Relaxed structures: amorphous Hf47Al43Si10 oxynitride with 50% N

A learned potential made each cell by melting and quenching, and DFT then relaxed it at 0 K.

A cell of the glass, with its volume free (Al18Hf20N30O30Si4), relaxed in r2SCAN+rVV10:
102
Lattice="10.624 0 0 0 10.624 0 0 0 10.624" pbc="T T T"
O 9.371 5.282 0.095
Al 10.57 6.608 0.061
Hf 6.068 9.614 0.198
Hf 7.274 1.915 0.26
Hf 2.796 2.208 0.307
O 10.377 10.141 0.452
N 1.241 3.502 0.654
O 9.188 7.847 0.796
Hf 7.677 6.278 0.92
N 2.29 9.037 1.142
N 3.54 6.589 1.193
N 7.583 0.078 1.295
N 3.97 3.552 1.281
Hf 9.938 3.642 1.299
O 6.416 7.949 1.335
N 4.929 0.143 1.511
N 6.005 5.26 1.528
Si 0.962 10.082 1.564
O 0.774 6.362 1.681
Hf 2.372 4.841 1.752
N 1.959 0.894 1.903
Al 5.167 6.83 2.02
O 6.978 2.705 2.126
Al 2.09 7.509 2.107
Al 3.354 10.258 2.185
Hf 8.86 9.319 2.332
Al 5.441 3.694 2.421
N 8.752 5.05 2.789
N 0.198 9.392 2.94
Hf 6.268 0.752 2.961
O 10.357 2.291 2.99
Al 1.549 2.195 3.251
O 4.921 2.275 3.549
N 2.18 3.984 3.574
O 5.107 7.24 3.712
N 8.228 7.855 3.663
O 8.331 0.131 3.819
Si 7.706 4.17 3.879
N 2.21 7.244 3.92
O 3.369 9.682 3.908
O 6.084 4.484 4.008
Si 9.024 6.403 3.989
Al 9.327 1.536 4.24
Al 0.702 8.335 4.375
Al 3.766 8.021 4.514
O 5.845 10.233 4.546
N 8.145 2.838 4.817
N 2.318 1.645 4.876
N 10.433 6.705 4.885
Hf 1.533 5.456 4.96
O 8.091 5.406 5.107
Hf 3.932 3.131 5.151
Al 2.652 10.524 5.323
O 3.849 5.211 5.442
Hf 5.962 6.214 5.422
Hf 7.794 9.145 5.463
O 0.096 3.934 5.583
O 10.205 1.085 5.703
O 1.257 9.455 5.658
Al 5.429 0.277 6.139
Al 9.099 4.171 6.228
O 4.206 7.569 6.182
Al 7.294 2.109 6.353
Hf 1.086 2.359 6.431
N 5.389 2.231 6.45
N 6.749 7.807 6.455
N 7.219 0.255 6.643
N 9.48 8.874 6.611
O 2.686 3.48 6.828
Al 10.566 10.306 6.784
N 3.803 10.469 6.797
N 1.597 6.04 7.003
Al 3.439 6.201 6.951
N 6.064 5.269 7.212
Hf 10.346 7.104 7.211
O 1.369 0.581 7.549
N 8.423 2.981 7.526
O 9.179 5.529 7.475
Si 2.771 10.443 8.13
Hf 5.803 7.313 8.271
Al 7.769 10.531 8.303
O 9.494 0.434 8.433
O 0.508 3.081 8.363
Hf 4.89 2.172 8.501
Hf 7.436 4.671 8.483
Hf 1.914 4.568 8.664
N 3.924 6.176 8.738
O 2.148 9.059 8.683
Al 9.61 2.225 8.765
O 10.305 7.716 9.201
O 6.421 0.724 9.333
O 3.382 0.825 9.322
N 3.501 3.463 9.331
O 7.796 9.155 9.402
N 4.836 8.667 9.509
N 6.195 3.338 9.638
N 6.774 6.195 9.717
O 1.479 6.075 9.904
Hf 3.089 7.777 9.927
Al 9.464 9.046 10
Hf 4.885 4.867 10.277
N 9.109 2.499 10.511

A cell of the glass, with its volume free (Al18Hf20N30O30Si4), relaxed in r2SCAN+rVV10:
102
Lattice="10.6442 0 0 0 10.6442 0 0 0 10.6442" pbc="T T T"
N 6.412 8.422 0.245
N 1.572 8.462 0.167
O 1.523 2.876 0.273
Hf 0.186 1.32 0.584
O 4.006 1.955 0.57
Hf 6.087 1.951 0.634
O 4.374 5.369 0.756
N 1.819 5.795 0.818
Hf 2.778 9.955 0.869
N 9.811 7.193 1.173
O 7.093 5.663 1.273
Al 1.019 4.23 1.362
N 9.825 4.232 1.48
N 7.176 3.207 1.819
Al 1.363 7.512 1.846
Al 2.891 2.213 1.946
O 8.314 9.352 1.935
N 1.726 0.788 2.043
Hf 6.146 9.384 2.094
Al 3.32 5.394 2.223
N 4.075 9.448 2.339
O 9.741 1.32 2.356
Si 9.501 8.331 2.429
Al 8.874 2.842 2.509
O 2.385 3.83 2.467
Al 6.319 4.716 2.59
O 6.135 0.834 2.766
N 0.389 8.932 2.89
Hf 9.383 5.588 3.055
N 2.828 7.007 3.08
O 4.686 4.793 3.344
N 5.741 7.8 3.392
O 3.879 1.923 3.473
Si 4.034 8.189 3.508
Hf 0.423 0.241 3.598
N 8.916 7.521 3.789
N 0.557 5.509 3.875
Si 5.457 1.662 4.01
O 7.28 5.389 3.953
N 9.143 3.592 4.151
O 0.968 2.286 4.566
Al 0.224 3.914 4.722
Al 1.913 6.491 4.721
Al 2.704 1.704 4.878
N 6.084 3.004 4.913
Hf 7.077 7.309 4.86
Al 10.126 8.355 4.943
O 9.629 10.161 5.045
Al 7.676 4.031 5.128
Al 4.371 4.305 5.104
N 3.731 8.66 5.203
N 1.78 0.165 5.321
O 5.033 0.705 5.317
O 6.832 9.369 5.354
N 1.112 7.923 5.532
Al 5.162 9.666 5.806
N 3.217 5.655 5.906
Si 2.133 9.214 5.898
N 3.453 2.909 6.019
O 8.868 7.962 6.251
N 0.456 3.96 6.538
N 5.996 6.734 6.571
Hf 0.388 1.691 6.745
N 8.163 5.006 6.666
Hf 8.286 9.937 6.685
Hf 5.241 2.124 6.985
Hf 4.152 7.269 7.119
Hf 2.323 4.256 7.342
O 5.451 3.972 7.429
Al 9.564 4.174 7.5
N 4.883 9.335 7.547
O 6.989 0.761 7.564
O 9.24 2.448 7.581
Al 6.551 5.258 7.568
N 2.142 9.353 7.624
O 9.969 0.105 7.668
Hf 8.567 6.98 7.988
O 1.631 2.224 8.102
Al 3.508 10.252 8.385
O 4.067 1.325 8.455
N 7.748 8.864 8.476
O 1.808 5.879 8.688
Hf 8.459 1.24 9.147
O 9.71 5.109 9.073
O 4.316 6.612 9.085
N 10.029 7.914 9.062
Hf 0.713 9.488 9.119
O 3.275 3.886 9.197
N 7.198 5.824 9.229
Hf 6.035 9.718 9.246
Al 2.776 2.207 9.612
O 6.979 2.922 9.719
O 1.849 0.519 9.949
Al 3.123 5.49 9.978
O 4.12 9.853 10.026
Hf 0.383 6.457 10.059
N 9.785 10.505 10.23
O 9.421 2.531 10.312
N 7.036 0.362 10.534
Hf 5.849 6.534 10.539
Hf 8.611 8.863 10.515
Hf 8.217 4.32 10.615

A cell of the glass, with its volume free (Al18Hf19N30O30Si5), relaxed in r2SCAN+rVV10:
102
Lattice="10.6678 0 0 0 10.6678 0 0 0 10.6678" pbc="T T T"
Al 2.963 10.494 0.318
Al 10.192 1.054 0.391
Al 0.306 8.545 0.385
O 2.991 6.214 0.474
O 6.477 5.07 0.751
Si 7.058 6.639 0.941
N 6.983 10.178 0.884
O 1.939 9.168 0.962
Al 2.136 2.924 1.055
N 5.894 2.353 1.194
Si 5.527 9.312 1.187
N 9.475 9.023 1.445
N 0.413 6.912 1.537
N 2.593 1.155 1.579
N 5.842 7.697 1.644
Hf 10.048 5.065 1.773
O 3.837 3.688 1.859
Hf 2.321 7.2 2.025
N 8.293 6.493 2.14
O 1.057 3.808 2.209
N 10.129 0.88 2.268
Al 6.796 3.758 2.267
O 4.664 10.182 2.261
Hf 8.28 10.365 2.429
Hf 4.46 1.583 2.632
N 8.591 3.736 2.672
Hf 1.278 10.655 2.745
Hf 9.731 7.682 3.111
Al 9.355 2.222 3.294
O 1.367 8.689 3.403
N 3.046 5.982 3.537
N 6.342 5.202 3.567
Hf 6.54 7.221 3.642
O 5.901 2.815 3.666
Hf 4.395 4.443 3.823
N 10.224 5.664 3.842
N 7.945 8.986 3.851
O 8.022 1.166 4.048
Al 1.399 3.619 4.04
N 3.115 2.826 4.227
Al 8.331 4.977 4.169
O 10.63 2.621 4.392
N 1.695 0.38 4.646
N 4.918 0.739 4.655
N 4.835 7.766 4.784
Al 6.5 1.707 4.924
Si 3.48 6.697 5.042
O 7.999 6.575 5.123
O 10.243 8.363 5.201
Hf 1.512 9.156 5.492
Hf 3.211 1.364 5.631
Hf 0.43 6.05 5.628
Hf 5.155 9.584 5.598
Hf 8.87 9.846 5.552
O 8.558 3.888 5.676
N 2.066 7.228 5.769
N 1.214 4.178 5.937
N 4.1 5.403 6.065
O 9.666 0.831 6.193
O 7.025 10.451 6.202
Hf 10.28 2.7 6.401
O 3.307 9.775 6.402
O 6.325 2.667 6.509
Al 8.275 6.728 6.857
Al 2.738 4.433 6.978
Al 7.574 3.863 7.2
N 3.484 2.755 7.403
N 10.014 6.358 7.39
N 8.492 8.586 7.387
O 0.639 9.465 7.371
O 4.909 0.635 7.474
O 7.057 5.574 7.491
N 5.736 8.601 7.451
Hf 5.107 6.543 7.551
Si 5.14 2.24 7.707
Si 7.091 9.582 7.674
O 0.873 1.786 7.859
Al 10.252 8.167 7.912
O 9.102 3.349 8.069
N 3.508 7.592 8.43
O 1.834 5.235 8.519
Hf 4.005 9.498 8.458
Al 0.793 0.08 8.6
Al 2.392 2.115 8.866
Al 0.178 5.837 8.973
N 7.297 10.481 9.012
N 5.912 2.8 9.08
O 4.616 5.295 9.085
N 2.546 0.265 9.237
Al 3.084 6.178 9.443
O 0.143 7.572 9.518
Al 9.763 3.178 9.732
N 10.357 10.183 9.965
O 3.044 3.143 10.17
O 10.116 4.84 10.246
O 7.589 7.34 10.215
Hf 8.364 9.206 10.233
Hf 6.913 1.413 10.304
O 0.654 2.373 10.453
O 4.523 9.614 10.517
N 8.721 2.054 10.65
Hf 4.927 3.881 10.633

A cell of the glass, with its volume free (Al18Hf20N30O30Si4), relaxed in r2SCAN+rVV10:
102
Lattice="10.904 0 0 0 10.904 0 0 0 10.904" pbc="T T T"
N 8.994 10.419 0.053
N 1.873 4.234 0.289
Al 3.646 4.55 0.42
Hf 7.078 0.277 0.471
O 4.984 3.445 0.656
Hf 2.469 7.344 0.731
Si 2.013 10.317 0.663
N 1.914 1.085 0.923
N 6.183 8.988 1.023
N 4.891 0.796 1.086
N 10.54 2.852 1.12
O 0.55 9.541 1.102
O 3.878 6.13 1.215
Al 10.063 7.114 1.209
Si 9.826 10.005 1.472
Hf 0.547 4.659 1.739
N 2.943 9.188 1.734
Al 7.731 5.084 1.785
O 9.492 5.548 1.87
O 0.874 6.89 1.862
N 7.638 3.242 1.99
Al 7.292 8.112 2.13
N 9.146 8.49 2.119
Hf 4.839 10.043 2.224
Hf 5.588 2.43 2.447
N 7.011 0.354 2.526
N 10.019 0.316 2.623
Hf 0.787 1.708 2.634
N 6.805 6.393 2.757
Hf 8.537 1.866 3.166
N 1.34 3.713 3.31
O 4.875 4.162 3.297
O 3.581 2.196 3.386
Hf 1.601 9.092 3.416
Al 5.069 5.85 3.601
N 1.606 0.143 3.894
O 7.023 8.651 3.876
Al 3.136 3.929 3.959
O 3.298 5.903 4.013
Al 9.065 8.694 4.152
N 4.603 10.436 4.291
Al 3.244 0.836 4.404
N 6.85 2.035 4.357
N 10.276 2.141 4.352
O 10.774 9.032 4.373
Si 7.168 6.953 4.466
Hf 6.68 10.808 4.615
Hf 10.574 0.185 4.972
N 8.72 7.121 5.028
O 2.406 8.316 5.001
O 8.681 10.317 4.97
O 0.465 5.849 5.242
N 5.86 6.309 5.23
Hf 0.413 3.732 5.28
N 2.422 4.059 5.818
Hf 2.36 6.3 5.782
Al 6.498 2.416 6.06
Al 9.83 6.195 6.105
N 3.276 1.254 6.17
O 9.542 4.43 6.205
O 5.279 3.646 6.395
Al 4.389 10.697 6.429
N 6.085 0.548 6.54
Al 1.866 9.156 6.56
O 0.786 10.626 6.681
Al 5.599 5.407 6.779
O 0.064 2.406 6.974
O 7.865 2.463 7.219
Hf 3.498 2.88 7.175
O 3.865 5.972 7.216
O 1.297 7.6 7.169
N 3.457 9.49 7.351
Al 9.427 3.235 7.493
O 9.936 6.571 7.826
Al 0.936 1.106 7.863
N 6.719 5.23 8.226
Hf 7.094 0.841 8.325
O 8.675 10.634 8.294
O 2.312 2.041 8.749
O 5.003 2.27 8.738
Al 3.553 6.291 8.909
Al 0.259 7.473 8.87
Al 3.104 8.83 8.968
O 9.517 3.938 9.108
O 10.78 9.179 9.1
Hf 8.429 5.976 9.157
N 10.819 0.99 9.394
O 4.527 7.707 9.374
O 7.794 7.822 9.415
Si 9.866 10.471 9.431
O 4.156 4.837 9.628
N 2.09 7.251 9.602
N 5.859 10.595 9.589
Hf 6.038 3.9 9.678
Hf 6.159 8.613 9.935
Hf 4.16 0.869 10.085
N 7.332 2.028 10.145
N 2.847 10.168 10.124
O 10.2 6.795 10.397
Hf 1.048 2.349 10.506
N 7.585 4.942 10.819
Hf 8.775 3.211 10.899

A cell of the glass, with its volume free (Al18Hf20N30O30Si4), relaxed in r2SCAN+rVV10:
102
Lattice="10.7523 0 0 0 10.7523 0 0 0 10.7523" pbc="T T T"
N 7.656 10.016 0.241
Al 1.171 1.071 0.264
N 0.163 5.846 0.346
Al 7.35 8.14 0.338
Al 1.41 8.851 0.27
O 10.301 0.401 0.383
N 5.652 7.56 0.709
O 5.949 1.999 0.897
Hf 4.757 4.076 0.935
Al 1.957 5.902 1.004
O 2.434 7.594 0.96
Hf 4.129 0.994 1.139
N 0.712 2.669 1.078
N 2.241 10.539 1.153
N 6.79 4.578 1.406
N 8.498 2.286 1.571
Al 10.116 1.527 1.826
Hf 7.16 0.612 1.891
O 8.136 7.523 1.873
Hf 9.992 6.824 2.031
N 0.236 8.808 2.113
N 3.621 2.696 2.235
Hf 6.261 6.396 2.338
Al 1.868 3.239 2.396
N 4.453 5.505 2.525
Si 1.401 10.008 2.547
O 9.316 5.001 2.616
Al 7.971 3.712 2.697
N 1.774 5.07 2.671
N 5.14 0.242 2.779
N 0.388 0.515 3.171
N 8.36 10.628 3.292
Al 9.903 9.763 3.387
Si 3.179 5.456 3.61
O 2.361 9.225 3.707
N 6.741 2.567 3.859
O 0.045 6.701 3.863
Hf 4.688 2.26 3.985
O 1.106 2.978 3.985
O 5.582 7.93 3.981
Hf 4.374 9.565 4.059
Hf 10.719 4.678 4.209
O 6.974 5.618 4.342
O 9.035 3.402 4.429
O 3.586 4.128 4.629
O 2.768 6.73 4.631
Al 1.179 7.845 4.624
Hf 8.25 1.289 4.736
O 10.507 9.019 4.845
N 3.464 0.909 4.957
Hf 1.021 1.316 5.104
Al 6.19 6.875 5.286
Hf 7.3 3.999 5.611
O 9.961 0.564 5.71
O 7.078 0.332 5.942
N 0.236 5.134 6.137
O 4.851 5.986 6.163
N 4.305 9.334 6.203
O 5.542 3.23 6.329
Al 4.15 4.357 6.276
Si 3.451 0.089 6.457
N 1.25 7.91 6.521
O 6.893 7.69 6.644
N 1.731 0.091 6.743
O 0.558 2.57 6.705
O 8.44 2.557 6.74
Hf 0.041 9.685 6.802
Hf 3.401 7.351 6.886
N 7.925 5.115 7.163
Si 0.823 6.351 7.153
Al 5.785 8.861 7.347
Hf 9.698 4.112 7.581
Hf 8.027 0.736 7.659
N 3.411 3.634 7.741
N 3.968 0.861 7.886
Hf 1.99 2.145 7.983
N 2.311 6.101 7.961
O 10.376 6.224 8.268
O 6.652 9.98 8.29
N 9.56 10.332 8.328
N 4.922 7.554 8.427
Hf 5.104 2.615 8.531
Hf 6.835 6.244 8.461
Al 2.659 4.717 9.033
N 6.917 1.67 9.181
O 1.221 3.655 9.244
Al 3.292 10.496 9.232
O 6.046 4.368 9.441
O 1.858 0.796 9.49
N 9.284 3.743 9.597
O 2.605 8.92 9.57
N 8.107 7.124 9.735
Al 9.929 6.878 9.793
Al 6.391 10.737 9.822
Al 9.425 9.984 10.121
O 3.991 2.515 10.231
O 10.56 8.532 10.218
Hf 4.031 7.39 10.318
O 4.709 10.483 10.322
Hf 7.59 3.228 10.55
Al 0.04 3.979 10.595
N 3.358 5.336 10.611

A cell of the glass, with its volume free (Al18Hf20N30O30Si4), relaxed in r2SCAN+rVV10:
102
Lattice="10.6829 0 0 0 10.6829 0 0 0 10.6829" pbc="T T T"
O 8.486 7.324 0.026
O 3.836 8.559 0.131
N 10.419 5.333 0.216
Si 5.56 5.367 0.178
O 1.846 6.988 0.172
Al 3.848 1.154 0.473
N 3.912 5.128 0.52
Hf 2.068 9.361 0.704
Al 5.308 9.374 0.674
Si 2.76 3.923 0.874
N 0.254 2.237 0.961
N 0.12 8.692 0.962
O 5.106 0.289 1.388
O 8.796 3.426 1.434
N 6.716 5.663 1.441
O 8.284 9.835 1.371
Al 10.615 4.025 1.48
N 3.262 2.461 1.647
O 6.179 2.652 1.77
Hf 0.694 6.778 1.924
Hf 7.747 7.461 1.885
N 1.622 4.649 2.087
N 5.928 8.579 2.176
Al 9.934 9.442 2.458
N 2.427 10.18 2.503
Hf 1.376 1.312 2.554
Al 7.699 2.823 2.727
N 9.332 6.328 2.677
Al 4.645 2.713 2.812
N 2.907 7.144 2.86
Al 6.154 5.13 3.143
Al 4.674 7.672 3.143
N 10.455 0.296 3.214
O 4.505 4.481 3.159
Hf 6.898 10.251 3.15
Al 2.933 5.336 3.3
O 8.433 8.797 3.52
N 0.464 8.196 3.553
N 7.876 1.392 3.943
O 5.953 6.66 3.935
N 7.19 3.949 4.077
Hf 2.306 8.842 4.097
O 0.946 2.41 4.237
N 4.717 1.912 4.43
Hf 9.629 7.283 4.499
O 4.282 8.405 4.722
Hf 9.845 1.287 4.835
O 2.574 5.068 5.029
O 6.427 9.882 4.97
O 10.372 5.495 5.214
Hf 6.464 2.135 5.458
Al 3.43 1.393 5.622
Hf 8.359 4.724 5.552
Hf 6.119 7.926 5.629
O 2.659 10.484 5.585
Hf 0.954 3.939 5.732
N 7.945 6.79 5.852
N 9.694 3.113 6.048
N 2.095 7.838 6.378
O 10.08 8.391 6.37
O 2.307 2.444 6.591
O 9.762 0.546 6.697
Hf 3.21 6.082 6.798
N 7.154 3.718 6.883
O 4.532 1.392 7.029
Al 2.819 9.448 7.004
N 5.122 6.794 7.052
O 7.198 1.14 7.274
Si 0.709 8.106 7.317
O 1.432 4.825 7.474
O 6.845 8.724 7.469
Hf 8.816 2.369 7.712
O 4.28 4.336 7.662
Hf 8.576 7.71 7.658
O 4.299 9.433 7.936
O 1.206 9.632 7.938
Hf 6.152 5.164 8.05
Al 10.374 10.599 8.244
Hf 5.687 0.283 8.318
Hf 3.423 2.763 8.307
O 8.023 5.98 8.558
N 10.653 7.224 8.594
Al 5.519 8.13 8.614
O 2.855 6.509 8.735
N 10.492 1.51 9.142
N 9.166 9.5 9.098
O 8.972 3.546 9.387
Hf 1.09 5.619 9.358
N 4.847 1.718 9.651
N 5.429 6.66 9.735
N 6.238 9.599 9.815
N 2.1 3.367 9.949
N 6.41 4.16 9.963
Al 9.963 8.181 10.117
Si 1.136 1.86 10.198
Al 3.585 6.808 10.341
Al 7.923 10.162 10.314
O 7.769 1.349 10.384
N 2.196 0.529 10.47
Hf 8.364 5.223 10.494
Al 9.343 2.247 10.598
Al 6.283 2.447 10.624
